Relaxed structures from a DFT study of the aqueous equilibrium [Fe(H2O)6]²⁺ + C5H7O2⁻ ⇌ [Fe(C5H7O2)(H2O)4]⁺ + 2 H2O; ligand, in any protonation state: acetylacetonate

They can include metastable forms and fragments. Learned potentials proposed many of the starting structures.

A dissolved species (5 C, 1 Fe, 15 H and 6 O atoms, charge +1, quintet), relaxed in B3LYP-D4 in a continuum of water:
27
pbc="F F F"
Fe -0.072 -0.389 -1.247
C 1.998 -0.775 2.577
C 0.99 -0.275 1.573
O 1.074 -0.771 0.396
C 0.035 0.682 1.967
C -0.962 1.228 1.135
C -1.917 2.251 1.694
O -1.128 0.915 -0.095
H 3.016 -0.576 2.202
H 1.9 -1.869 2.676
H 1.877 -0.31 3.563
H 0.07 1.029 2.999
H -1.724 2.474 2.751
H -2.951 1.883 1.582
H -1.84 3.18 1.106
O -1.433 -2.093 -0.923
O -1.33 0.04 -2.978
O 1.274 1.143 -2.084
O 1.095 -1.789 -2.467
H -2.33 -1.852 -0.645
H -1.125 -2.733 -0.261
H -0.88 0.437 -3.741
H -1.837 -0.705 -3.338
H 0.955 2.055 -1.989
H 2.169 1.148 -1.709
H 2.046 -1.606 -2.527
H 1.028 -2.724 -2.215

A dissolved species (5 C, 1 Fe, 13 H and 5 O atoms, charge +1, quintet), relaxed in B3LYP-D4 in a continuum of water:
24
pbc="F F F"
Fe 0.853 0.048 -1.095
C -2.307 2.118 1.08
C -1.304 1.05 0.733
O -0.599 1.249 -0.311
C -1.193 -0.095 1.555
C -0.307 -1.161 1.348
C -0.294 -2.324 2.302
O 0.533 -1.237 0.371
H -2.871 1.884 1.992
H -1.784 3.08 1.21
H -3.01 2.243 0.24
H -1.85 -0.154 2.422
H -1.026 -2.21 3.111
H 0.716 -2.428 2.734
H -0.503 -3.253 1.746
O -0.064 -0.063 -2.988
O 2.328 1.55 -1.046
O 2.418 -1.194 -1.978
H -0.668 0.646 -3.262
H 0.452 -0.303 -3.775
H 2.052 2.48 -1.018
H 3.093 1.509 -1.642
H 2.142 -2.062 -2.314
H 3.193 -1.37 -1.42

A dissolved species (5 C, 1 Fe, 15 H and 6 O atoms, charge +1, quintet), relaxed in B3LYP-D4 in a continuum of water:
27
pbc="F F F"
Fe 0.909 -0.944 -0.295
C -3.15 0.465 -1.055
C -1.765 0.441 -0.461
O -1.009 -0.521 -0.837
C -1.381 1.444 0.45
C -0.124 1.535 1.078
C 0.15 2.669 2.032
O 0.835 0.706 0.898
H -3.075 0.5 -2.155
H -3.744 1.318 -0.704
H -3.672 -0.472 -0.798
H -2.116 2.212 0.688
H 0.42 2.257 3.019
H -0.709 3.343 2.143
H 1.021 3.243 1.674
O 0.354 -2.374 1.289
O 1.839 0.089 -2.005
O 2.965 -1.4 0.296
O 0.961 -2.712 -1.589
H -0.572 -2.664 1.264
H 0.496 -2.057 2.195
H 1.238 0.264 -2.747
H 2.236 0.949 -1.794
H 3.103 -1.606 1.234
H 3.63 -0.727 0.08
H 0.329 -3.414 -1.365
H 0.831 -2.542 -2.536

A dissolved species (5 C, 1 Fe, 15 H and 6 O atoms, charge +1, quintet), relaxed in B3LYP-D4 in a continuum of water:
27
pbc="F F F"
Fe -0.662 0.453 -1.012
C 2.343 -2.434 0.277
C 1.333 -1.321 0.386
O 0.744 -0.986 -0.7
C 1.093 -0.72 1.638
C 0.178 0.323 1.879
C 0.025 0.87 3.275
O -0.557 0.862 0.98
H 2.81 -2.676 1.24
H 3.126 -2.144 -0.444
H 1.851 -3.334 -0.127
H 1.66 -1.095 2.489
H -1.023 0.755 3.598
H 0.683 0.37 3.997
H 0.244 1.95 3.269
O -0.767 0 -3.153
O -2.383 -0.915 -0.847
O -2.191 1.992 -1.334
O 0.81 1.992 -1.554
H -1.112 -0.878 -3.38
H 0.066 0.083 -3.645
H -2.879 -0.845 -0.016
H -2.165 -1.857 -0.933
H -3.051 1.822 -0.919
H -1.948 2.892 -1.065
H 1.231 1.921 -2.425
H 0.54 2.921 -1.474

A dissolved species (5 C, 1 Fe, 17 H and 7 O atoms, charge +1, quintet), relaxed in B3LYP-D4 in a continuum of water:
30
pbc="F F F"
Fe 0.272 1.472 0.802
C -0.575 -2.665 1.572
C -0.36 -1.676 0.45
O -0.211 -0.462 0.817
C -0.353 -2.157 -0.873
C -0.162 -1.448 -2.083
C -0.233 -2.226 -3.377
O 0.073 -0.199 -2.189
H 0.287 -2.621 2.258
H -1.463 -2.365 2.153
H -0.704 -3.694 1.215
H -0.52 -3.228 -0.977
H 0.716 -2.101 -3.925
H -1.027 -1.797 -4.011
H -0.428 -3.296 -3.227
O 1.658 1.403 2.478
O 1.907 0.924 -0.596
O -1.057 1.839 -0.905
O -1.294 2.076 2.196
O 0.884 3.533 0.582
H 2.487 0.921 2.327
H 1.316 1.072 3.324
H 1.367 0.471 -1.293
H 2.331 1.677 -1.035
H -1.999 1.726 -0.705
H -0.803 1.063 -1.471
H -1.263 1.692 3.087
H -2.208 1.954 1.894
H 0.263 4.108 0.107
H 1.1 4.005 1.404

A dissolved species (5 C, 1 Fe, 17 H and 7 O atoms, charge +1, quintet), relaxed in B3LYP-D4 in a continuum of water:
30
pbc="F F F"
Fe 0.125 1.521 0.786
C -0.77 -2.584 1.634
C -0.453 -1.64 0.498
O -0.388 -0.406 0.819
C -0.274 -2.178 -0.79
C 0.029 -1.516 -2.005
C 0.133 -2.352 -3.26
O 0.233 -0.265 -2.142
H -0.001 -2.476 2.416
H -1.732 -2.292 2.087
H -0.822 -3.633 1.316
H -0.394 -3.259 -0.862
H 1.138 -2.223 -3.695
H -0.589 -1.975 -4.003
H -0.053 -3.42 -3.083
O 1.341 1.5 2.59
O 1.895 0.909 -0.404
O -1.004 1.829 -1.07
O -1.588 2.181 1.965
O 0.724 3.589 0.592
H 2.154 0.972 2.548
H 0.914 1.25 3.426
H 1.432 0.445 -1.147
H 2.389 1.638 -0.811
H -1.965 1.742 -0.973
H -0.704 1.022 -1.566
H -1.616 1.902 2.894
H -2.461 1.956 1.605
H 0.704 3.954 -0.308
H 1.602 3.809 0.944

A dissolved species with 12 outer waters (5 C, 1 Fe, 39 H and 18 O atoms, charge +1, quintet), relaxed in B3LYP-D4 in a continuum of water:
63
pbc="F F F"
Fe -0.109 0.414 -0.083
C 1.269 -0.365 4.021
C 0.472 0.257 2.905
O 0.69 -0.202 1.728
C -0.456 1.272 3.204
C -1.308 1.921 2.294
C -2.276 2.957 2.798
O -1.333 1.688 1.031
H 2.343 -0.307 3.782
H 1.011 -1.434 4.097
H 1.081 0.118 4.988
H -0.538 1.568 4.249
H -2.201 3.108 3.882
H -3.303 2.646 2.543
H -2.092 3.912 2.281
O -1.495 -1.335 0.028
O -1.195 1.127 -1.832
O 1.399 1.991 -0.126
O 1.135 -0.635 -1.503
H -2.129 -1.251 0.785
H -1.033 -2.2 0.145
H -0.611 1.226 -2.614
H -1.93 0.526 -2.09
H 1.261 2.696 -0.803
H 2.334 1.689 -0.235
H 2.042 -0.873 -1.184
H 0.785 -1.477 -1.887
O 2.063 -2.487 1.415
H 2.416 -2.797 2.262
H 1.599 -1.627 1.608
O 3.572 -1.57 -0.672
H 3.167 -1.991 0.123
H 3.571 -2.263 -1.376
O 0.482 -3.117 -2.385
H -0.223 -3.348 -3.008
H 0.207 -3.473 -1.504
O 3.225 -3.495 -2.617
H 3.531 -3.246 -3.502
H 2.243 -3.423 -2.655
O -0.058 -3.658 0.212
H -0.392 -4.458 0.644
H 0.744 -3.371 0.721
O 3.989 1.131 -0.365
H 3.935 0.164 -0.546
H 4.426 1.51 -1.143
O -3.369 -0.871 1.954
H -3.751 -0.149 1.398
H -4.063 -1.544 2.009
O -3.242 -0.66 -1.931
H -3.522 -1.276 -2.624
H -2.663 -1.165 -1.311
O -3.966 1.166 0.17
H -3.054 1.476 0.354
H -3.881 0.626 -0.639
O 0.993 1.31 -3.51
H 1.239 0.568 -2.909
H 1.014 0.945 -4.407
O 0.784 3.82 -2.084
H -0.116 3.901 -1.691
H 0.733 3.095 -2.735
O -1.541 4.035 -0.577
H -2.385 3.988 -1.05
H -1.518 3.217 -0.034
